Relaxed structures from a DFT study of these cases:
- a single Ru adatom on bare wurtzite ZnO(10-10)
- a 2-atom Ru cluster on bare wurtzite ZnO(10-10)
- a 3-atom Ru cluster on bare wurtzite ZnO(10-10)
- a 4-atom Ru cluster on bare wurtzite ZnO(10-10)
- a 5-atom Ru cluster on bare wurtzite ZnO(10-10)
- a 6-atom Ru cluster on bare wurtzite ZnO(10-10)

They can include metastable forms and reference structures, such as a clean host or a free molecule. Learned potentials proposed many of the starting structures, and made any amorphous part.

A slab (O64Ru3Zn64, net moment 6 μB), relaxed in PBEsol with the first 64 atoms held:
131
Lattice="12.9027 0 0 0 10.3924 0 0 0 27.8" pbc="T T F"
O 1.607 1.972 2
O 4.833 1.972 2
O 8.059 1.972 2
O 11.284 1.972 2
O 1.607 7.168 2
O 4.833 7.168 2
O 8.059 7.168 2
O 11.284 7.168 2
Zn 1.607 0.163 2.344
Zn 4.833 0.163 2.344
Zn 8.059 0.163 2.344
Zn 11.284 0.163 2.344
Zn 1.607 5.359 2.344
Zn 4.833 5.359 2.344
Zn 8.059 5.359 2.344
Zn 11.284 5.359 2.344
Zn 3.22 2.578 2.815
Zn 6.446 2.578 2.815
Zn 9.671 2.578 2.815
Zn 12.897 2.578 2.815
Zn 3.22 7.774 2.815
Zn 6.446 7.774 2.815
Zn 9.671 7.774 2.815
Zn 12.897 7.774 2.815
O 3.22 4.541 2.964
O 6.446 4.541 2.964
O 9.671 4.541 2.964
O 12.897 4.541 2.964
O 3.22 9.737 2.964
O 6.446 9.737 2.964
O 9.671 9.737 2.964
O 12.897 9.737 2.964
O 3.22 1.941 4.765
O 6.446 1.941 4.765
O 9.671 1.941 4.765
O 12.897 1.941 4.765
O 3.22 7.137 4.765
O 6.446 7.137 4.765
O 9.671 7.137 4.765
O 12.897 7.137 4.765
Zn 3.22 5.179 4.878
Zn 6.446 5.179 4.878
Zn 9.671 5.179 4.878
Zn 12.897 5.179 4.878
Zn 3.22 10.376 4.878
Zn 6.446 10.376 4.878
Zn 9.671 10.376 4.878
Zn 12.897 10.376 4.878
Zn 1.607 2.556 5.675
Zn 4.833 2.556 5.675
Zn 8.059 2.556 5.675
Zn 11.284 2.556 5.675
Zn 1.607 7.752 5.675
Zn 4.833 7.752 5.675
Zn 8.059 7.752 5.675
Zn 11.284 7.752 5.675
O 1.607 4.53 5.758
O 4.833 4.53 5.758
O 8.059 4.53 5.758
O 11.284 4.53 5.758
O 1.607 9.726 5.758
O 4.833 9.726 5.758
O 8.059 9.726 5.758
O 11.284 9.726 5.758
O 1.609 1.928 7.562
O 4.831 1.928 7.562
O 8.054 1.929 7.561
O 11.289 1.929 7.561
Zn 1.609 5.168 7.643
Zn 4.831 5.168 7.643
Zn 8.059 5.166 7.641
Zn 11.284 5.166 7.641
O 1.593 7.145 7.579
O 4.847 7.145 7.58
O 8.066 7.137 7.559
O 11.277 7.137 7.558
Zn 1.613 10.343 7.645
Zn 4.827 10.343 7.644
Zn 8.054 10.348 7.635
Zn 11.289 10.348 7.635
Zn 3.22 2.578 8.45
Zn 6.443 2.591 8.44
Zn 9.671 2.581 8.436
Zn 12.9 2.591 8.44
O 9.671 4.533 8.543
Zn 3.22 7.778 8.457
Zn 6.479 7.764 8.496
Zn 9.671 7.764 8.495
Zn 12.863 7.764 8.496
O 3.22 4.54 8.559
O 6.444 4.548 8.556
O 12.898 4.548 8.556
O 3.22 9.741 8.581
O 6.447 9.734 8.562
O 9.671 9.737 8.554
O 12.895 9.734 8.562
O 9.671 1.919 10.348
O 9.671 7.133 10.347
O 0.007 1.935 10.354
O 3.22 1.926 10.371
O 6.433 1.935 10.354
O 3.22 7.146 10.38
O 6.496 7.149 10.402
O 12.846 7.149 10.402
Zn 9.671 10.342 10.438
Zn 3.22 5.183 10.51
Zn 6.449 5.178 10.508
Zn 9.671 5.17 10.487
Zn 12.894 5.178 10.508
Zn 0.051 10.363 10.466
Zn 3.22 10.351 10.545
Zn 6.389 10.363 10.466
Zn 1.612 2.783 10.957
Zn 4.828 2.783 10.957
Zn 8.059 2.751 10.958
Zn 11.284 2.751 10.958
Zn 1.581 7.937 10.987
Zn 4.859 7.937 10.987
O 1.607 4.584 11.336
O 4.833 4.584 11.336
O 8.062 4.557 11.323
O 11.281 4.557 11.323
O 8.026 9.852 11.345
O 11.317 9.852 11.345
Zn 8.106 7.691 11.369
Zn 11.237 7.691 11.37
O 1.606 9.746 11.373
O 4.834 9.746 11.373
Ru 8.526 9.223 13.227
Ru 10.817 9.222 13.228
Ru 9.671 8.249 15.045

A slab (O64Ru3Zn64, net moment 6 μB), relaxed in rev-vdW-DF2 with the first 64 atoms held:
131
Lattice="12.9027 0 0 0 10.3924 0 0 0 27.8" pbc="T T F"
O 1.607 1.972 2
O 4.833 1.972 2
O 8.059 1.972 2
O 11.284 1.972 2
O 1.607 7.168 2
O 4.833 7.168 2
O 8.059 7.168 2
O 11.284 7.168 2
Zn 1.607 0.163 2.344
Zn 4.833 0.163 2.344
Zn 8.059 0.163 2.344
Zn 11.284 0.163 2.344
Zn 1.607 5.359 2.344
Zn 4.833 5.359 2.344
Zn 8.059 5.359 2.344
Zn 11.284 5.359 2.344
Zn 3.22 2.578 2.815
Zn 6.446 2.578 2.815
Zn 9.671 2.578 2.815
Zn 12.897 2.578 2.815
Zn 3.22 7.774 2.815
Zn 6.446 7.774 2.815
Zn 9.671 7.774 2.815
Zn 12.897 7.774 2.815
O 3.22 4.541 2.964
O 6.446 4.541 2.964
O 9.671 4.541 2.964
O 12.897 4.541 2.964
O 3.22 9.737 2.964
O 6.446 9.737 2.964
O 9.671 9.737 2.964
O 12.897 9.737 2.964
O 3.22 1.941 4.765
O 6.446 1.941 4.765
O 9.671 1.941 4.765
O 12.897 1.941 4.765
O 3.22 7.137 4.765
O 6.446 7.137 4.765
O 9.671 7.137 4.765
O 12.897 7.137 4.765
Zn 3.22 5.179 4.878
Zn 6.446 5.179 4.878
Zn 9.671 5.179 4.878
Zn 12.897 5.179 4.878
Zn 3.22 10.376 4.878
Zn 6.446 10.376 4.878
Zn 9.671 10.376 4.878
Zn 12.897 10.376 4.878
Zn 1.607 2.556 5.675
Zn 4.833 2.556 5.675
Zn 8.059 2.556 5.675
Zn 11.284 2.556 5.675
Zn 1.607 7.752 5.675
Zn 4.833 7.752 5.675
Zn 8.059 7.752 5.675
Zn 11.284 7.752 5.675
O 1.607 4.53 5.758
O 4.833 4.53 5.758
O 8.059 4.53 5.758
O 11.284 4.53 5.758
O 1.607 9.726 5.758
O 4.833 9.726 5.758
O 8.059 9.726 5.758
O 11.284 9.726 5.758
O 1.61 1.929 7.584
O 4.83 1.929 7.584
O 8.054 1.931 7.582
O 11.289 1.931 7.582
O 1.594 7.145 7.601
O 4.845 7.145 7.601
O 8.065 7.137 7.58
O 11.277 7.137 7.58
Zn 1.609 5.158 7.668
Zn 4.831 5.158 7.668
Zn 8.058 5.155 7.666
Zn 11.284 5.155 7.666
Zn 1.615 10.333 7.67
Zn 4.825 10.333 7.67
Zn 8.05 10.34 7.657
Zn 11.292 10.34 7.657
Zn 3.22 2.563 8.512
Zn 6.442 2.576 8.501
Zn 9.671 2.569 8.495
Zn 12.901 2.576 8.501
Zn 3.22 7.765 8.518
O 3.22 4.539 8.619
O 6.444 4.546 8.616
O 9.671 4.534 8.604
O 12.898 4.546 8.616
Zn 6.478 7.75 8.551
Zn 9.671 7.745 8.553
Zn 12.865 7.75 8.551
O 3.22 9.741 8.645
O 6.447 9.732 8.62
O 9.671 9.732 8.598
O 12.896 9.733 8.62
O 0.006 1.928 10.431
O 6.434 1.928 10.431
O 9.672 1.911 10.42
O 9.671 7.14 10.429
O 3.22 1.921 10.451
O 3.22 7.143 10.457
O 6.496 7.147 10.473
O 12.846 7.147 10.473
Zn 0.046 10.343 10.544
Zn 6.394 10.342 10.544
Zn 9.672 10.322 10.492
Zn 3.22 5.167 10.588
Zn 6.45 5.164 10.585
Zn 9.671 5.161 10.566
Zn 12.892 5.164 10.585
Zn 3.22 10.335 10.631
Zn 8.061 2.721 11.107
Zn 11.282 2.722 11.108
Zn 1.61 2.755 11.11
Zn 4.831 2.755 11.11
Zn 1.58 7.911 11.136
Zn 4.859 7.91 11.136
O 8.063 4.547 11.439
O 11.279 4.548 11.439
O 11.305 9.835 11.45
O 1.605 4.577 11.453
O 4.834 4.577 11.453
Zn 8.101 7.685 11.48
Zn 11.241 7.684 11.48
O 1.6 9.74 11.494
O 4.84 9.74 11.494
O 8.038 9.837 11.45
Ru 8.517 9.223 13.371
Ru 10.827 9.222 13.371
Ru 9.672 8.216 15.194

A slab (O64Ru4Zn64), relaxed in r2SCAN+rVV10 with the first 64 atoms held:
132
Lattice="12.9027 0 0 0 10.3924 0 0 0 27.8" pbc="T T F"
O 1.607 1.972 2
O 4.833 1.972 2
O 8.059 1.972 2
O 11.284 1.972 2
O 1.607 7.168 2
O 4.833 7.168 2
O 8.059 7.168 2
O 11.284 7.168 2
Zn 1.607 0.163 2.344
Zn 4.833 0.163 2.344
Zn 8.059 0.163 2.344
Zn 11.284 0.163 2.344
Zn 1.607 5.359 2.344
Zn 4.833 5.359 2.344
Zn 8.059 5.359 2.344
Zn 11.284 5.359 2.344
Zn 3.22 2.578 2.815
Zn 6.446 2.578 2.815
Zn 9.671 2.578 2.815
Zn 12.897 2.578 2.815
Zn 3.22 7.774 2.815
Zn 6.446 7.774 2.815
Zn 9.671 7.774 2.815
Zn 12.897 7.774 2.815
O 3.22 4.541 2.964
O 6.446 4.541 2.964
O 9.671 4.541 2.964
O 12.897 4.541 2.964
O 3.22 9.737 2.964
O 6.446 9.737 2.964
O 9.671 9.737 2.964
O 12.897 9.737 2.964
O 3.22 1.941 4.765
O 6.446 1.941 4.765
O 9.671 1.941 4.765
O 12.897 1.941 4.765
O 3.22 7.137 4.765
O 6.446 7.137 4.765
O 9.671 7.137 4.765
O 12.897 7.137 4.765
Zn 3.22 5.179 4.878
Zn 6.446 5.179 4.878
Zn 9.671 5.179 4.878
Zn 12.897 5.179 4.878
Zn 3.22 10.376 4.878
Zn 6.446 10.376 4.878
Zn 9.671 10.376 4.878
Zn 12.897 10.376 4.878
Zn 1.607 2.556 5.675
Zn 4.833 2.556 5.675
Zn 8.059 2.556 5.675
Zn 11.284 2.556 5.675
Zn 1.607 7.752 5.675
Zn 4.833 7.752 5.675
Zn 8.059 7.752 5.675
Zn 11.284 7.752 5.675
O 1.607 4.53 5.758
O 4.833 4.53 5.758
O 8.059 4.53 5.758
O 11.284 4.53 5.758
O 1.607 9.726 5.758
O 4.833 9.726 5.758
O 8.059 9.726 5.758
O 11.284 9.726 5.758
O 1.631 1.944 7.582
O 4.846 1.934 7.555
O 8.047 1.933 7.553
O 11.261 1.943 7.581
Zn 1.595 5.147 7.638
Zn 11.296 5.148 7.638
Zn 4.815 5.153 7.632
Zn 8.077 5.153 7.633
O 1.597 7.13 7.557
O 4.82 7.137 7.559
O 8.071 7.138 7.56
O 11.295 7.13 7.557
Zn 1.602 10.368 7.638
Zn 4.835 10.369 7.626
Zn 8.057 10.369 7.626
Zn 11.287 10.367 7.639
Zn 6.445 7.749 8.422
Zn 3.204 7.771 8.435
Zn 9.687 7.77 8.435
Zn 12.897 7.781 8.448
Zn 3.271 2.579 8.507
Zn 6.448 2.608 8.497
Zn 9.62 2.579 8.507
Zn 12.897 2.572 8.451
O 3.206 4.539 8.531
O 9.686 4.539 8.53
O 6.445 4.564 8.49
O 12.897 4.534 8.56
O 3.227 9.734 8.557
O 6.446 9.714 8.558
O 9.662 9.734 8.563
O 12.896 9.743 8.574
O 6.452 1.98 10.334
O 3.173 7.109 10.341
O 6.443 7.091 10.327
O 9.719 7.108 10.341
Zn 3.166 0.029 10.437
Zn 9.726 0.032 10.443
Zn 6.441 0.068 10.382
O 12.897 1.943 10.377
O 3.292 1.962 10.409
O 9.601 1.962 10.406
Zn 6.444 5.052 10.444
O 12.898 7.132 10.361
Zn 3.209 5.104 10.479
Zn 9.682 5.102 10.479
Zn 12.898 5.155 10.509
Zn 12.896 10.379 10.529
Zn 1.643 2.735 10.983
Zn 11.248 2.736 10.982
Zn 8.074 7.747 10.976
Zn 4.817 7.758 10.976
Zn 1.595 7.954 10.988
Zn 11.297 7.952 10.988
O 1.598 4.548 11.332
O 11.294 4.55 11.332
O 4.824 4.566 11.264
O 8.064 4.569 11.262
O 4.801 9.64 11.275
O 8.087 9.634 11.281
O 1.621 9.765 11.347
O 11.269 9.762 11.348
Zn 4.918 2.661 11.463
Zn 7.981 2.666 11.482
Ru 7.54 10.299 13.086
Ru 5.3 10.384 13.093
Ru 7.621 2.005 13.883
Ru 5.381 2.097 13.885

A slab (O64Ru4Zn64, net moment 6.1 μB), relaxed in r2SCAN+rVV10 with the first 64 atoms held:
132
Lattice="12.9027 0 0 0 10.3924 0 0 0 27.8" pbc="T T F"
O 1.607 1.972 2
O 4.833 1.972 2
O 8.059 1.972 2
O 11.284 1.972 2
O 1.607 7.168 2
O 4.833 7.168 2
O 8.059 7.168 2
O 11.284 7.168 2
Zn 1.607 0.163 2.344
Zn 4.833 0.163 2.344
Zn 8.059 0.163 2.344
Zn 11.284 0.163 2.344
Zn 1.607 5.359 2.344
Zn 4.833 5.359 2.344
Zn 8.059 5.359 2.344
Zn 11.284 5.359 2.344
Zn 3.22 2.578 2.815
Zn 6.446 2.578 2.815
Zn 9.671 2.578 2.815
Zn 12.897 2.578 2.815
Zn 3.22 7.774 2.815
Zn 6.446 7.774 2.815
Zn 9.671 7.774 2.815
Zn 12.897 7.774 2.815
O 3.22 4.541 2.964
O 6.446 4.541 2.964
O 9.671 4.541 2.964
O 12.897 4.541 2.964
O 3.22 9.737 2.964
O 6.446 9.737 2.964
O 9.671 9.737 2.964
O 12.897 9.737 2.964
O 3.22 1.941 4.765
O 6.446 1.941 4.765
O 9.671 1.941 4.765
O 12.897 1.941 4.765
O 3.22 7.137 4.765
O 6.446 7.137 4.765
O 9.671 7.137 4.765
O 12.897 7.137 4.765
Zn 3.22 5.179 4.878
Zn 6.446 5.179 4.878
Zn 9.671 5.179 4.878
Zn 12.897 5.179 4.878
Zn 3.22 10.376 4.878
Zn 6.446 10.376 4.878
Zn 9.671 10.376 4.878
Zn 12.897 10.376 4.878
Zn 1.607 2.556 5.675
Zn 4.833 2.556 5.675
Zn 8.059 2.556 5.675
Zn 11.284 2.556 5.675
Zn 1.607 7.752 5.675
Zn 4.833 7.752 5.675
Zn 8.059 7.752 5.675
Zn 11.284 7.752 5.675
O 1.607 4.53 5.758
O 4.833 4.53 5.758
O 8.059 4.53 5.758
O 11.284 4.53 5.758
O 1.607 9.726 5.758
O 4.833 9.726 5.758
O 8.059 9.726 5.758
O 11.284 9.726 5.758
O 8.038 1.916 7.52
O 11.28 1.924 7.538
O 1.615 1.927 7.557
O 4.855 1.932 7.572
Zn 4.815 5.144 7.64
Zn 8.046 5.161 7.64
Zn 11.303 5.169 7.624
O 1.606 7.12 7.567
O 4.83 7.127 7.563
O 8.056 7.139 7.567
O 11.29 7.14 7.562
Zn 1.614 10.347 7.639
Zn 4.849 10.355 7.647
Zn 8.069 10.351 7.636
Zn 11.274 10.351 7.635
Zn 1.596 5.141 7.653
Zn 9.642 2.649 8.357
Zn 12.888 2.597 8.406
Zn 3.219 7.775 8.444
Zn 6.439 7.771 8.447
Zn 3.235 2.558 8.453
Zn 6.484 2.573 8.494
O 6.433 4.537 8.527
O 9.69 4.601 8.54
Zn 9.674 7.723 8.467
Zn 12.9 7.738 8.465
O 12.888 9.703 8.548
O 3.205 4.521 8.559
O 12.879 4.553 8.598
O 3.228 9.735 8.567
O 6.469 9.732 8.589
O 9.673 9.69 8.583
O 9.567 1.97 10.148
O 0.028 1.929 10.273
Zn 9.645 0.048 10.412
O 3.235 1.929 10.379
O 6.495 1.946 10.38
O 3.215 7.116 10.356
O 6.438 7.132 10.361
O 9.706 7.113 10.408
O 12.869 7.085 10.396
Zn 0.079 10.379 10.424
Zn 6.431 0.006 10.499
Zn 3.192 5.145 10.505
Zn 6.434 5.132 10.471
Zn 9.696 5.085 10.507
Zn 3.238 10.358 10.524
Zn 12.816 5.091 10.574
Zn 11.23 2.491 11.042
Zn 1.608 2.748 10.972
Zn 4.876 2.743 10.984
Zn 8.06 7.841 11.022
Zn 1.598 7.902 10.985
Zn 4.821 7.932 10.984
Zn 11.295 7.933 11.035
O 1.575 4.555 11.343
O 4.815 4.56 11.311
O 8.047 4.585 11.256
O 1.614 9.718 11.327
O 4.855 9.741 11.348
Zn 8.118 2.661 11.368
O 8.057 9.694 11.433
O 11.335 9.781 11.359
O 11.239 4.406 11.49
Ru 10.841 0.75 12.904
Ru 8.651 0.499 13.092
Ru 10.572 3.098 13.408
Ru 8.393 2.675 13.864

A slab (O64Ru4Zn64, net moment 6 μB), relaxed in r2SCAN+rVV10 with the first 64 atoms held:
132
Lattice="12.9027 0 0 0 10.3924 0 0 0 27.8" pbc="T T F"
O 1.607 1.972 2
O 4.833 1.972 2
O 8.059 1.972 2
O 11.284 1.972 2
O 1.607 7.168 2
O 4.833 7.168 2
O 8.059 7.168 2
O 11.284 7.168 2
Zn 1.607 0.163 2.344
Zn 4.833 0.163 2.344
Zn 8.059 0.163 2.344
Zn 11.284 0.163 2.344
Zn 1.607 5.359 2.344
Zn 4.833 5.359 2.344
Zn 8.059 5.359 2.344
Zn 11.284 5.359 2.344
Zn 3.22 2.578 2.815
Zn 6.446 2.578 2.815
Zn 9.671 2.578 2.815
Zn 12.897 2.578 2.815
Zn 3.22 7.774 2.815
Zn 6.446 7.774 2.815
Zn 9.671 7.774 2.815
Zn 12.897 7.774 2.815
O 3.22 4.541 2.964
O 6.446 4.541 2.964
O 9.671 4.541 2.964
O 12.897 4.541 2.964
O 3.22 9.737 2.964
O 6.446 9.737 2.964
O 9.671 9.737 2.964
O 12.897 9.737 2.964
O 3.22 1.941 4.765
O 6.446 1.941 4.765
O 9.671 1.941 4.765
O 12.897 1.941 4.765
O 3.22 7.137 4.765
O 6.446 7.137 4.765
O 9.671 7.137 4.765
O 12.897 7.137 4.765
Zn 3.22 5.179 4.878
Zn 6.446 5.179 4.878
Zn 9.671 5.179 4.878
Zn 12.897 5.179 4.878
Zn 3.22 10.376 4.878
Zn 6.446 10.376 4.878
Zn 9.671 10.376 4.878
Zn 12.897 10.376 4.878
Zn 1.607 2.556 5.675
Zn 4.833 2.556 5.675
Zn 8.059 2.556 5.675
Zn 11.284 2.556 5.675
Zn 1.607 7.752 5.675
Zn 4.833 7.752 5.675
Zn 8.059 7.752 5.675
Zn 11.284 7.752 5.675
O 1.607 4.53 5.758
O 4.833 4.53 5.758
O 8.059 4.53 5.758
O 11.284 4.53 5.758
O 1.607 9.726 5.758
O 4.833 9.726 5.758
O 8.059 9.726 5.758
O 11.284 9.726 5.758
O 4.819 1.924 7.529
O 8.073 1.916 7.522
O 1.591 1.928 7.556
O 11.245 1.939 7.58
Zn 11.295 5.135 7.649
Zn 4.811 5.169 7.623
Zn 8.089 5.162 7.633
O 1.614 7.122 7.569
O 4.827 7.14 7.56
O 8.068 7.14 7.566
O 11.293 7.121 7.561
Zn 1.61 10.349 7.644
Zn 4.843 10.354 7.638
Zn 8.048 10.351 7.637
Zn 11.276 10.362 7.644
Zn 1.619 5.14 7.656
Zn 3.223 2.599 8.413
Zn 6.46 2.647 8.354
Zn 12.9 7.78 8.44
Zn 9.613 2.572 8.525
Zn 12.873 2.552 8.458
O 9.679 4.537 8.55
O 6.44 4.603 8.509
Zn 3.221 7.737 8.472
Zn 6.447 7.721 8.459
Zn 9.686 7.762 8.451
O 0.009 4.516 8.555
O 3.24 4.556 8.6
O 3.234 9.703 8.564
O 6.441 9.684 8.575
O 9.657 9.726 8.571
O 12.895 9.739 8.568
O 6.466 1.967 10.128
O 3.141 1.923 10.273
O 0.002 7.121 10.349
Zn 6.488 0.069 10.401
O 12.867 1.927 10.387
O 9.587 1.962 10.419
O 3.279 7.099 10.408
O 6.417 7.106 10.398
O 9.681 7.099 10.359
Zn 3.143 10.377 10.445
Zn 9.706 0.023 10.465
Zn 0.014 5.15 10.497
Zn 6.45 5.065 10.46
Zn 9.652 5.094 10.516
Zn 12.894 10.354 10.533
Zn 3.331 5.094 10.586
Zn 11.222 2.738 10.997
Zn 1.579 2.773 10.973
Zn 8.065 7.829 11.003
Zn 1.626 7.882 10.986
Zn 11.289 7.922 10.978
Zn 4.85 7.967 11.031
Zn 4.817 2.462 11.087
O 8.046 4.523 11.312
O 1.647 4.582 11.325
O 11.305 4.558 11.312
O 1.609 9.698 11.337
O 11.264 9.734 11.333
O 4.922 4.399 11.445
O 8.083 9.681 11.353
O 4.811 9.812 11.398
Zn 7.91 2.614 11.482
Ru 7.579 0.552 12.973
Ru 5.287 0.75 13.003
Ru 5.911 3.102 13.238
Ru 6.708 1.76 14.879

A slab (O64Ru4Zn64, net moment 7.2 μB), relaxed in r2SCAN+rVV10 with the first 64 atoms held:
132
Lattice="12.9027 0 0 0 10.3924 0 0 0 27.8" pbc="T T F"
O 1.607 1.972 2
O 4.833 1.972 2
O 8.059 1.972 2
O 11.284 1.972 2
O 1.607 7.168 2
O 4.833 7.168 2
O 8.059 7.168 2
O 11.284 7.168 2
Zn 1.607 0.163 2.344
Zn 4.833 0.163 2.344
Zn 8.059 0.163 2.344
Zn 11.284 0.163 2.344
Zn 1.607 5.359 2.344
Zn 4.833 5.359 2.344
Zn 8.059 5.359 2.344
Zn 11.284 5.359 2.344
Zn 3.22 2.578 2.815
Zn 6.446 2.578 2.815
Zn 9.671 2.578 2.815
Zn 12.897 2.578 2.815
Zn 3.22 7.774 2.815
Zn 6.446 7.774 2.815
Zn 9.671 7.774 2.815
Zn 12.897 7.774 2.815
O 3.22 4.541 2.964
O 6.446 4.541 2.964
O 9.671 4.541 2.964
O 12.897 4.541 2.964
O 3.22 9.737 2.964
O 6.446 9.737 2.964
O 9.671 9.737 2.964
O 12.897 9.737 2.964
O 3.22 1.941 4.765
O 6.446 1.941 4.765
O 9.671 1.941 4.765
O 12.897 1.941 4.765
O 3.22 7.137 4.765
O 6.446 7.137 4.765
O 9.671 7.137 4.765
O 12.897 7.137 4.765
Zn 3.22 5.179 4.878
Zn 6.446 5.179 4.878
Zn 9.671 5.179 4.878
Zn 12.897 5.179 4.878
Zn 3.22 10.376 4.878
Zn 6.446 10.376 4.878
Zn 9.671 10.376 4.878
Zn 12.897 10.376 4.878
Zn 1.607 2.556 5.675
Zn 4.833 2.556 5.675
Zn 8.059 2.556 5.675
Zn 11.284 2.556 5.675
Zn 1.607 7.752 5.675
Zn 4.833 7.752 5.675
Zn 8.059 7.752 5.675
Zn 11.284 7.752 5.675
O 1.607 4.53 5.758
O 4.833 4.53 5.758
O 8.059 4.53 5.758
O 11.284 4.53 5.758
O 1.607 9.726 5.758
O 4.833 9.726 5.758
O 8.059 9.726 5.758
O 11.284 9.726 5.758
O 1.583 1.919 7.525
O 4.858 1.92 7.525
O 8.073 1.917 7.553
O 11.27 1.917 7.553
Zn 8.065 5.145 7.648
Zn 11.278 5.145 7.648
Zn 1.593 5.181 7.624
Zn 4.848 5.181 7.624
O 1.611 7.146 7.579
O 4.83 7.146 7.579
O 8.053 7.123 7.58
O 11.29 7.123 7.58
Zn 1.617 10.342 7.633
Zn 4.824 10.342 7.633
Zn 8.056 10.335 7.643
Zn 11.287 10.335 7.643
Zn 3.221 2.689 8.239
Zn 6.46 2.603 8.389
Zn 12.883 2.603 8.388
Zn 9.671 2.55 8.464
Zn 3.22 7.721 8.498
Zn 6.445 7.751 8.475
Zn 9.672 7.774 8.452
Zn 12.898 7.751 8.475
O 9.672 4.517 8.582
O 0.012 4.561 8.599
O 3.22 4.629 8.597
O 6.429 4.562 8.6
O 0.015 9.714 8.585
O 3.22 9.688 8.599
O 6.425 9.715 8.585
O 9.671 9.733 8.586
O 3.221 1.97 10.022
O 6.51 1.933 10.261
O 12.833 1.933 10.26
Zn 3.22 0.055 10.412
O 9.671 1.924 10.397
O 0.054 7.133 10.43
O 6.386 7.135 10.43
O 9.672 7.115 10.373
Zn 0.024 5.148 10.536
Zn 3.221 5.149 10.532
Zn 6.416 5.149 10.537
Zn 9.672 5.151 10.522
O 3.22 7.155 10.49
Zn 9.671 10.348 10.541
Zn 6.514 10.381 10.465
Zn 12.83 10.381 10.466
Zn 1.619 2.522 10.947
Zn 4.821 2.524 10.948
Zn 8.062 2.768 10.997
Zn 11.28 2.766 10.997
Zn 8.056 7.904 11.007
Zn 11.288 7.905 11.008
Zn 1.609 8.016 11.084
Zn 4.83 8.017 11.082
O 8.04 4.579 11.362
O 11.304 4.577 11.362
O 8.05 9.72 11.364
O 11.293 9.72 11.364
O 1.625 4.449 11.466
O 4.815 4.45 11.468
O 1.598 9.873 11.476
O 4.842 9.873 11.476
Ru 2.11 0.995 12.963
Ru 4.328 0.993 12.965
Ru 2.084 3.372 13.279
Ru 4.355 3.369 13.281

A slab (O64Ru4Zn64, net moment 6 μB), relaxed in r2SCAN+rVV10 with the first 64 atoms held:
132
Lattice="12.9027 0 0 0 10.3924 0 0 0 27.8" pbc="T T F"
O 1.607 1.972 2
O 4.833 1.972 2
O 8.059 1.972 2
O 11.284 1.972 2
O 1.607 7.168 2
O 4.833 7.168 2
O 8.059 7.168 2
O 11.284 7.168 2
Zn 1.607 0.163 2.344
Zn 4.833 0.163 2.344
Zn 8.059 0.163 2.344
Zn 11.284 0.163 2.344
Zn 1.607 5.359 2.344
Zn 4.833 5.359 2.344
Zn 8.059 5.359 2.344
Zn 11.284 5.359 2.344
Zn 3.22 2.578 2.815
Zn 6.446 2.578 2.815
Zn 9.671 2.578 2.815
Zn 12.897 2.578 2.815
Zn 3.22 7.774 2.815
Zn 6.446 7.774 2.815
Zn 9.671 7.774 2.815
Zn 12.897 7.774 2.815
O 3.22 4.541 2.964
O 6.446 4.541 2.964
O 9.671 4.541 2.964
O 12.897 4.541 2.964
O 3.22 9.737 2.964
O 6.446 9.737 2.964
O 9.671 9.737 2.964
O 12.897 9.737 2.964
O 3.22 1.941 4.765
O 6.446 1.941 4.765
O 9.671 1.941 4.765
O 12.897 1.941 4.765
O 3.22 7.137 4.765
O 6.446 7.137 4.765
O 9.671 7.137 4.765
O 12.897 7.137 4.765
Zn 3.22 5.179 4.878
Zn 6.446 5.179 4.878
Zn 9.671 5.179 4.878
Zn 12.897 5.179 4.878
Zn 3.22 10.376 4.878
Zn 6.446 10.376 4.878
Zn 9.671 10.376 4.878
Zn 12.897 10.376 4.878
Zn 1.607 2.556 5.675
Zn 4.833 2.556 5.675
Zn 8.059 2.556 5.675
Zn 11.284 2.556 5.675
Zn 1.607 7.752 5.675
Zn 4.833 7.752 5.675
Zn 8.059 7.752 5.675
Zn 11.284 7.752 5.675
O 1.607 4.53 5.758
O 4.833 4.53 5.758
O 8.059 4.53 5.758
O 11.284 4.53 5.758
O 1.607 9.726 5.758
O 4.833 9.726 5.758
O 8.059 9.726 5.758
O 11.284 9.726 5.758
O 1.591 7.118 7.528
O 4.849 7.11 7.52
O 1.603 1.945 7.561
O 4.842 1.945 7.566
O 8.067 1.924 7.56
O 11.291 1.924 7.568
Zn 1.618 5.156 7.64
Zn 4.82 5.152 7.639
Zn 8.049 5.166 7.645
Zn 11.286 5.151 7.644
O 8.018 7.135 7.58
O 11.264 7.122 7.554
Zn 8.072 10.331 7.648
Zn 1.585 10.367 7.622
Zn 4.864 10.36 7.633
Zn 11.297 10.336 7.657
Zn 3.236 7.844 8.344
Zn 9.674 2.582 8.441
Zn 12.896 7.795 8.405
Zn 3.222 2.527 8.461
Zn 12.898 2.54 8.472
Zn 6.461 2.566 8.451
Zn 9.645 7.747 8.459
Zn 6.385 7.766 8.528
O 6.455 9.732 8.547
O 3.214 9.8 8.507
O 0.008 4.505 8.563
O 3.215 4.489 8.582
O 6.431 4.53 8.573
O 9.668 4.542 8.567
O 9.687 9.711 8.556
O 0.016 9.751 8.601
O 3.243 7.168 10.118
O 9.677 1.923 10.35
O 12.807 7.116 10.264
O 0.055 1.899 10.408
O 3.19 1.905 10.4
O 6.458 1.902 10.359
Zn 12.812 5.178 10.443
Zn 3.265 5.272 10.412
O 9.641 7.121 10.387
O 6.358 7.158 10.421
Zn 6.476 5.219 10.469
Zn 9.668 5.156 10.533
Zn 3.225 10.257 10.457
Zn 6.434 10.288 10.512
Zn 9.692 10.345 10.499
Zn 0.109 10.288 10.588
Zn 4.84 2.625 11.005
Zn 8.064 2.731 10.978
Zn 11.304 2.679 10.986
Zn 1.626 2.771 11.029
Zn 7.994 7.929 10.998
Zn 11.252 7.974 10.973
Zn 1.588 7.644 11.059
O 8.038 4.541 11.335
O 11.283 4.496 11.338
O 4.825 9.723 11.305
O 8.083 9.749 11.313
O 11.326 9.781 11.328
O 4.858 4.478 11.358
O 1.577 4.614 11.396
O 1.699 9.584 11.448
Zn 4.678 7.819 11.493
Ru 4.341 5.754 12.964
Ru 2.058 5.949 12.99
Ru 2.644 8.31 13.216
Ru 3.46 6.991 14.866
